Relaxed structures: amorphous Sn29In28Ga26Si17 oxide

A learned potential made each cell by melting and quenching, and DFT then relaxed it at 0 K.

A cell of the glass, with its volume free (Ga10In10O64Si6Sn11), relaxed in r2SCAN+rVV10:
101
Lattice="10.9669 0 0 0 10.9669 0 0 0 10.9669" pbc="T T T"
O 1.853 2.012 0.108
O 2.334 5.703 0.123
O 8.5 6.01 0.106
Ga 6.8 7.05 0.067
O 4.741 7.465 0.124
Ga 10.885 2.552 0.183
O 8.897 2.746 0.223
O 5.903 9.87 0.19
In 1.925 10.882 0.304
Si 4.547 9.047 0.425
Sn 7.556 4.209 0.528
O 5.937 5.411 0.488
In 6.389 1.023 0.657
Si 3.27 2.664 0.732
O 8.249 10.721 0.806
O 4.092 1.244 1.072
O 6.372 2.926 1.576
Ga 1.484 5.891 1.711
O 7.215 7.767 1.742
O 1.596 7.783 1.922
O 0.014 2.271 2.022
O 4.093 9.333 1.983
O 0.918 10.589 2.034
O 2.96 3.491 2.099
O 9.497 8.815 2.35
Sn 7.61 9.653 2.39
O 10.869 5.369 2.486
O 6.395 0.32 2.632
O 8.167 4.595 2.569
In 8.974 6.714 2.655
Sn 3.399 7.849 3.099
Sn 0.368 8.933 3.15
In 4.455 0.66 3.152
Ga 0.8 1.124 3.31
In 9.905 3.486 3.308
O 2.739 5.913 3.256
Sn 6.629 3.459 3.557
O 2.561 0.885 3.939
O 5.427 5.087 3.891
O 8.127 2.283 4.044
Sn 3.46 4.051 4.001
O 5.095 7.592 4.017
O 4.869 2.585 4.083
O 10.493 7.427 4.228
O 2.154 8.736 4.325
O 7.079 9.307 4.279
O 7.665 6.469 4.442
O 0.414 10.525 4.507
O 10.709 2.023 4.611
Si 6.032 6.471 4.636
O 1.642 3.92 4.733
In 0.758 5.867 4.672
O 4.505 10.083 4.705
Ga 2.642 10.357 5.127
O 9.985 4.655 5.166
Si 6.016 9.867 5.352
Ga 8.068 1.195 5.502
O 8.99 10.618 5.474
O 6.284 0.534 5.734
O 7.114 4.098 5.853
Ga 8.464 5.415 5.864
Si 10.522 10.594 5.9
O 3.801 4.669 6.203
O 5.868 6.455 6.277
In 0.138 3.007 6.395
O 1.689 6.351 6.428
O 0.106 9.296 6.696
O 6.166 9.17 6.797
O 2.557 10.813 6.828
O 10.83 0.855 6.971
Si 2.485 5.129 7.107
Sn 5.646 4.555 7.171
O 7.92 1.59 7.321
O 8.743 6.415 7.375
O 1.475 3.951 7.626
In 10.156 7.888 7.744
Sn 5.975 1.085 7.75
O 5.112 2.811 7.803
O 9.686 3.595 7.87
Ga 5.704 7.696 7.884
O 3.923 8.065 8.146
Sn 3.19 9.836 8.398
Ga 10.819 10.903 8.606
O 2.926 5.549 8.662
O 5.525 5.837 8.711
O 4.746 0.029 8.765
O 9.487 9.606 8.833
Sn 8.67 2.333 9.083
O 0.025 6.572 9.079
In 9.309 5.286 9.172
O 1.401 10.327 9.311
O 7.51 3.998 9.384
O 6.983 7.977 9.379
Ga 1.268 5.245 9.531
O 7.119 0.98 9.597
O 10.336 1.324 9.73
In 7.773 9.84 9.944
Sn 4.252 5.513 10.297
O 0.009 4.24 10.39
O 3.318 9.588 10.519
O 4.027 3.536 10.577

A cell of the glass, with its volume free (Ga9In11O64Si6Sn11), relaxed in r2SCAN+rVV10:
101
Lattice="10.9771 0 0 0 10.9771 0 0 0 10.9771" pbc="T T T"
O 10.709 4.982 0.013
O 7.783 9.389 0.037
Ga 6.313 3.786 0.082
Sn 10.534 7.047 0.145
O 5.164 10.664 0.073
Sn 0.13 0.049 0.182
Ga 10.407 3.118 0.234
O 9.326 0.95 0.387
O 0.933 1.982 0.555
O 3.538 5.63 0.769
O 6.558 1.488 1.31
In 5.537 6.414 1.316
O 3.005 0.396 1.558
O 2.919 8.032 1.563
Si 7.823 8.842 1.585
O 9.206 7.864 1.723
O 0.555 9.976 1.726
Ga 4.828 0.792 1.782
O 6.295 4.424 1.811
O 9.579 3.175 1.95
O 0.525 7.035 1.91
Ga 2.118 2.131 2.065
O 6.608 7.946 2.086
Ga 2.303 9.715 2.142
In 8.446 1.414 2.223
O 3.935 2.53 2.491
O 8.052 10.144 2.547
O 1.355 4.145 2.616
In 2.354 6.04 2.567
Ga 4.981 3.955 2.986
Si 10.296 7.475 2.955
O 4.381 5.758 3.254
O 1.049 1.418 3.428
Sn 10.451 4.141 3.477
O 5.2 10.804 3.502
O 9.908 6.059 3.631
O 2.791 9.545 3.87
O 10.554 8.643 3.966
O 7.824 1.483 4.143
In 7.2 10.505 4.41
Si 4.193 9.903 4.52
O 5.674 3.646 4.638
O 8.632 4.136 4.577
O 2.107 6.706 4.793
O 5.124 8.557 4.842
Sn 1.214 1.994 5.244
In 4.252 6.658 5.154
O 0.185 3.652 5.257
O 9.173 10.413 5.419
Sn 7.367 2.87 5.487
O 8.128 7.646 5.501
Ga 9.767 8.635 5.643
In 8.87 5.704 5.947
O 3.859 10.671 5.916
Ga 4.48 3.079 6.02
O 3.743 4.805 6.009
O 10.636 7 6.101
O 5.75 1.713 6.177
Si 1.283 6.956 6.199
O 2.754 2.363 6.385
Ga 6.615 8.245 6.428
O 6.703 10.111 6.384
O 0.406 1.03 6.81
O 5.544 6.793 6.791
O 1.867 8.283 6.926
O 8.62 2.004 6.978
O 7.272 4.259 6.999
Sn 9.54 0.245 7.184
Sn 5.186 0.134 7.303
O 1.46 5.69 7.254
O 10.137 9.235 7.574
O 9.582 5.017 7.793
Sn 3.183 4.849 7.889
O 4.694 3.477 8.056
O 7.329 8.047 8.192
In 1.614 1.803 8.448
Sn 8.526 3.444 8.415
O 5.088 9.603 8.569
O 3.622 1.143 8.69
In 1.142 9.062 8.66
O 6.094 1.327 8.803
In 0.276 5.02 8.937
O 3.777 6.373 8.944
In 5.882 6.739 8.882
O 8.506 10.827 8.872
O 1.975 3.75 9.016
Si 4.752 2.239 9.15
Sn 8.794 8.832 9.25
O 0.804 0.114 9.276
O 10.341 2.869 9.302
O 9.118 6.939 9.805
O 1.166 6.994 9.831
O 2.898 9.22 10.001
Si 4.548 9.524 10.087
O 7.747 2.976 10.187
O 10.582 9.088 10.34
O 6.336 5.546 10.447
In 7.236 0.578 10.457
O 4.78 2.822 10.629
O 5.027 7.992 10.578
Sn 3.024 7.214 10.663

A cell of the glass, with its volume free (Ga10In10O64Si7Sn10), relaxed in r2SCAN+rVV10:
101
Lattice="10.9522 0 0 0 10.9522 0 0 0 10.9522" pbc="T T T"
O 5.542 4.333 0.025
O 2.829 4.635 0.02
In 9.033 0.636 0.165
O 9.488 2.956 0.284
Ga 6.508 6.272 0.415
O 4.084 9.339 0.625
O 4.652 1.626 0.716
O 0.245 4.78 0.8
Si 1.69 5.531 0.785
Sn 6.318 2.58 0.851
Sn 0.426 2.674 0.963
O 2.095 0.336 1.147
Ga 4.033 0.083 1.378
In 2.677 8.107 1.453
O 7.5 1.062 1.59
Sn 9.148 4.782 1.557
O 8.539 9.519 1.581
O 10.468 0.981 1.85
O 0.906 8.972 1.854
O 6.61 6.978 2.044
O 7.341 3.825 2.079
O 2.106 6.121 2.214
O 1.571 3.057 2.465
Ga 8.049 7.951 2.474
O 9.288 6.461 2.677
Sn 0.885 10.641 2.825
O 4.557 10.512 3.037
Sn 8.357 10.846 3.028
O 9.74 3.693 3.189
O 3.513 7.947 3.394
Ga 7.642 3.296 3.839
O 10.14 10.162 3.836
O 7.382 9.262 3.861
O 3.944 5.193 3.991
Si 3.937 9.41 4.046
Sn 0.492 2.997 4.152
O 1.186 1.136 4.298
O 8.064 1.459 4.27
O 5.829 3.178 4.338
Sn 2.342 6.369 4.251
O 2.405 9.986 4.366
In 10.003 5.874 4.63
O 0.947 4.842 4.684
O 0.625 7.469 4.684
Si 4.572 4.024 4.879
O 8.129 4.606 5.086
Ga 10.329 8.89 5.195
O 4.913 9.084 5.287
O 8.949 7.584 5.402
O 3.419 3.14 5.576
O 10.202 2.371 5.747
Ga 1.881 0.245 5.809
Sn 6.845 9.237 5.803
O 3.021 6.865 6.14
O 8.883 9.998 6.132
Sn 8.52 1.065 6.2
O 5.347 4.847 6.214
O 0.577 9.84 6.389
Ga 7.095 4.198 6.539
O 6.683 0.137 6.625
O 10.228 5.646 6.766
O 6.495 7.526 6.885
O 3.17 10.382 6.873
O 1.686 1.63 7.214
O 7.5 2.541 7.224
Sn 4.718 6.525 7.184
In 2.222 8.523 7.219
In 8.53 6.777 7.315
Ga 10.933 2.143 7.465
In 3.073 3.351 7.581
O 1.595 4.72 7.856
O 9.619 0.934 7.964
Si 0.05 5.01 8.038
O 7.498 5.145 8.083
In 10.306 9.953 8.197
Ga 3.638 0.287 8.41
O 4.377 1.978 8.365
O 10.283 3.554 8.409
O 3.925 7.897 8.361
O 8.799 8.453 8.415
In 6.362 1.152 8.482
O 0.674 8.373 8.574
O 4.251 5.027 8.662
O 5.223 10.513 9.077
O 10.408 5.85 9.28
In 8.488 3.878 9.451
O 2.399 10.562 9.549
In 5.021 8.671 9.915
O 8.06 10.289 9.875
O 7.287 2.216 10.04
Ga 0.064 7.42 10.004
Si 8.314 8.681 9.989
O 6.922 7.848 10.21
O 1.292 1.99 10.278
Si 4.252 5.104 10.307
O 10.852 10.749 10.259
Si 1.418 0.366 10.54
O 4.667 6.619 10.797
O 9.529 8.032 10.828
O 8.113 5.366 10.911
O 1.614 6.928 10.871

A cell of the glass, with its volume free (Ga10In10O64Si6Sn11), relaxed in r2SCAN+rVV10:
101
Lattice="10.9039 0 0 0 10.9039 0 0 0 10.9039" pbc="T T T"
O 1.82 1.149 0.11
O 3.354 3.652 0.129
In 10.799 0.146 0.169
O 4.616 0.572 0.158
O 8.914 10.155 0.254
O 1.025 6.069 0.412
O 9.116 7.451 0.421
O 4.167 8.891 0.377
Ga 5.331 7.343 0.465
O 9.216 4.863 0.733
Ga 10.311 3.397 0.82
O 6.591 5.985 1.038
O 9.383 1.878 1.144
O 3.801 6.318 1.078
O 7.001 0.837 1.44
O 5.561 3.27 1.387
In 5.764 10.059 1.449
Ga 2.116 6.73 1.766
O 0.776 3.274 2.033
O 2.835 10.558 2.007
Sn 1.847 1.489 2.167
In 8.304 6.159 2.225
O 5.929 8.141 2.179
O 0.239 0.284 2.256
In 4.297 4.661 2.311
O 1.633 8.299 2.484
Sn 6.174 2.041 2.837
O 3.386 2.48 2.849
O 7.861 4.164 2.751
O 2.395 5.371 3.049
In 9.263 0.614 3.073
Si 2.448 9.474 3.214
O 8.115 9.863 3.254
O 5.299 0.307 3.377
O 10.357 5.846 3.362
Ga 5.13 7.659 3.738
Sn 0.824 4.422 3.785
O 5.164 5.869 3.91
O 3.806 8.931 3.946
O 7.866 1.965 3.996
O 8.324 7.306 3.984
Si 8.408 3.53 4.091
O 5.334 3.151 4.268
O 1.874 10.502 4.345
O 10.002 3.309 4.367
Si 7.829 8.821 4.431
Ga 3.51 2.591 4.734
O 1.539 2.725 4.694
O 6.225 8.783 4.815
O 0.309 8.375 5.004
O 10.151 0.595 5.051
Sn 10.106 6.819 5.118
Sn 5.045 10.501 5.213
O 7.836 4.491 5.272
Ga 0.035 2.143 5.688
In 5.617 4.748 5.669
O 0.884 5.315 5.687
O 8.594 9.007 5.829
Sn 0.574 10.152 5.831
O 3.832 1.167 5.887
O 3.615 4.035 5.93
O 6.518 0.421 6.348
O 4.239 9.385 6.568
Ga 2.187 4.67 6.838
O 9.247 6.268 6.762
O 1.184 1.043 6.892
O 5.306 6.318 6.985
O 10.03 3.072 7.134
Sn 8.551 4.48 7.188
O 6.744 3.517 7.314
O 1.709 8.918 7.301
In 8.179 10.158 7.428
O 10.308 10.112 7.501
Ga 2.938 1.463 7.558
Ga 6.248 1.742 7.697
Si 3.255 9.218 7.772
O 1.888 3.182 8.099
O 3.059 5.583 8.272
Si 4.468 6.512 8.322
O 4.521 2.057 8.47
Ga 0.163 2.556 8.626
O 3.818 7.986 8.65
Sn 0.122 8.677 8.638
O 7.317 0.577 8.743
O 3.134 10.614 8.665
O 0.309 6.735 8.796
O 8.911 8.628 9.032
O 8.568 5.145 9.092
O 10.069 1.333 9.505
O 5.329 6.156 9.666
O 6.678 2.841 9.955
O 0.153 3.935 10.003
In 2.149 4.86 10.017
In 6.947 4.836 10.35
Sn 10.119 5.98 10.252
O 1.049 9.452 10.262
In 8.042 1.25 10.546
Sn 4.772 2.43 10.513
Si 8.358 8.728 10.586
O 6.757 8.719 10.706
Sn 2.956 10.325 10.749

A cell of the glass, with its volume free (Ga9In11O64Si6Sn11), relaxed in r2SCAN+rVV10:
101
Lattice="10.9618 0 0 0 10.9618 0 0 0 10.9618" pbc="T T T"
In 8.869 6.794 0.034
O 10.952 6.509 0.191
O 2.398 7.608 0.272
O 3.356 10.116 0.339
In 3.751 2.893 0.728
O 1.7 3.593 0.847
Sn 4.35 8.397 0.806
O 6.255 8.796 0.765
O 0.474 0.652 0.972
Si 1.093 7.146 1.155
Si 7.062 1.807 1.274
O 5.459 1.515 1.449
O 10.2 2.978 1.451
O 4.579 4.723 1.542
O 7.967 0.483 1.566
In 8.014 9.231 1.941
In 2.161 10.857 1.886
O 0.759 8.447 2.086
O 1.557 5.977 2.204
O 8.737 7.127 2.17
In 9.884 1.067 2.362
O 3.01 1.741 2.351
O 7.4 2.923 2.458
O 4.327 7.36 2.536
Sn 0.671 3.86 2.59
Sn 3.412 5.571 2.885
O 9.753 9.928 2.923
O 3.894 10.184 3.201
Sn 4.669 1.215 3.351
Si 0.091 9.123 3.448
O 6.965 5.23 3.612
Ga 8.743 6.022 3.553
O 6.873 8.706 3.633
Si 6.645 3.601 3.732
O 5.089 3.189 3.78
O 2.332 4.179 3.758
O 10.387 5.057 3.83
O 1.24 10.284 3.796
O 0.591 2.332 3.955
In 5.842 7.004 4.108
O 6.347 0.566 4.229
O 9.167 1.443 4.211
O 4.133 5.987 4.722
O 10.775 8.174 4.691
Ga 6.351 9.803 4.971
Sn 2.955 10.089 5.046
O 3.537 1.051 5.106
In 2.291 2.674 5.231
O 7.27 3.109 5.211
Ga 7.78 1.204 5.372
O 8.843 6.057 5.441
Ga 10.381 2.074 5.502
Si 10.265 5.211 5.538
O 4.758 9.557 5.908
O 2.277 8.555 6.012
O 6.399 7.476 6.064
O 10.17 3.773 6.185
O 7.468 10.444 6.244
Ga 3.744 5.229 6.344
O 0.977 1.517 6.465
O 0.31 6.082 6.465
O 9.19 1.237 6.708
Sn 0.438 8.133 6.673
O 4.871 3.843 6.787
O 2.387 4.032 6.796
Ga 6.657 3.703 6.915
O 9.418 8.408 7.223
O 0.131 10.181 7.276
In 8.045 6.878 7.391
Sn 5.142 8.271 7.433
O 4.002 6.616 7.548
Sn 9.05 10.38 7.513
Si 1.001 0.538 7.778
O 2.521 0.033 7.897
O 7.149 5.131 7.894
O 7.419 2.557 8.117
O 4.832 1.483 8.419
In 3.616 3.266 8.495
O 1.125 7.51 8.523
O 6.778 8.269 8.585
In 0.313 5.48 8.944
O 3.908 8.906 8.913
O 9.282 6.059 9.02
O 0.26 1.076 9.09
O 8.036 10.86 9.106
Ga 6.613 1.297 9.205
O 2.342 5.088 9.314
Sn 2.936 7.019 9.265
Sn 3.793 0.046 9.44
In 8.282 4.012 9.449
O 10.411 3.67 9.661
Ga 7.085 9.434 10.039
O 5.734 10.775 10.038
O 2.724 1.826 10.099
O 4.873 3.779 10.085
O 4.681 6.845 10.43
Sn 0.542 2.296 10.69
O 7.341 2.329 10.723
Ga 5.537 5.267 10.919
O 7.369 5.3 10.941
O 8.657 8.836 10.897

A cell of the glass, with its volume free (Ga10In10O64Si7Sn10), relaxed in r2SCAN+rVV10:
101
Lattice="10.8369 0 0 0 10.8369 0 0 0 10.8369" pbc="T T T"
O 6.543 9.054 0.286
O 4.231 3.047 0.421
Sn 10.273 10.617 0.387
O 9.093 8.992 0.754
Ga 5.124 1.337 0.907
O 5.081 5.893 0.933
O 6.91 2.981 0.977
O 3.659 0.117 1.111
O 1.798 5.381 1.077
O 10.77 3.197 1.197
In 8.97 6.882 1.19
O 3.359 8.363 1.519
O 8.941 0.652 1.565
Sn 5.617 4.177 1.81
O 0.744 9.809 1.95
In 8.755 2.812 1.977
Ga 0.259 5.022 2.042
Sn 7.675 9.739 2.048
In 3.344 6.393 2.072
O 6.194 0.261 2.238
O 9.249 5.047 2.209
O 0.2 7.099 2.189
O 7.472 7.729 2.526
Sn 2.799 9.964 2.621
O 4.947 2.224 2.738
O 3.855 4.471 2.86
Si 0.323 8.507 2.943
In 2.834 2.77 3.38
Si 6.173 1.34 3.513
O 1.155 4.2 3.519
O 6.263 5.2 3.478
O 7.39 2.366 3.611
O 9.768 8.668 3.713
O 2.642 0.785 3.797
O 9.73 2.823 3.94
Ga 7.278 6.677 4.006
O 1.617 8.725 3.969
O 7.92 10.348 3.96
O 3.863 6.626 4.182
O 4.155 9.6 4.183
Si 0.175 3.489 4.595
Si 9.173 9.756 4.798
Sn 4.7 4.886 4.868
O 5.672 0.941 4.966
Ga 3.969 0.385 5.125
Ga 4.494 8.074 5.138
O 10.483 10.669 5.053
O 1.032 2.349 5.349
O 3.525 3.317 5.284
In 8.219 3.153 5.427
O 8.369 6.143 5.36
O 6.238 7.61 5.403
O 0.7 6.775 5.52
O 6.303 3.851 5.688
O 10.369 4.426 5.756
Ga 1.518 8.343 5.849
O 8.734 9.047 6.167
Ga 10.707 1.115 6.269
Si 0.343 5.611 6.547
O 3.26 8.147 6.521
O 9.004 1.644 6.704
O 3.526 0.785 6.825
Sn 7.829 7.431 6.8
O 4.602 5.352 6.886
In 2.39 2.908 7.052
O 1.691 4.933 7.149
O 0.711 9.125 7.332
Sn 6.249 4.265 7.611
O 10.099 6.244 7.645
O 0.938 1.438 7.723
O 8.249 3.879 7.705
O 6.193 9.973 7.916
O 6.455 2.142 8.024
O 6.993 6.17 8.117
In 3.444 6.65 8.056
Sn 4.973 0.737 8.302
Ga 8.346 1.984 8.463
In 1.624 10.613 8.648
O 3.803 2.626 8.657
O 8.605 8.259 8.685
Sn 10.667 7.904 8.822
O 1.673 7.076 9.071
O 3.539 10.31 9.142
In 8.924 5.116 9.239
Sn 7.407 9.777 9.447
O 8.793 0.344 9.457
O 5.611 4.435 9.505
O 4.788 7.544 9.459
O 0.855 3.828 9.579
O 3.205 5.053 9.597
Si 4.12 3.755 9.799
O 9.285 2.958 9.885
O 0.43 9.458 9.942
Ga 1.412 5.522 10.102
Ga 5.97 6.309 10.138
O 5.768 0.568 10.189
O 10.338 6.35 10.29
O 0.573 1.246 10.443
Si 0.006 2.786 10.447
O 7.666 5.935 10.703
In 4.417 9.259 10.712
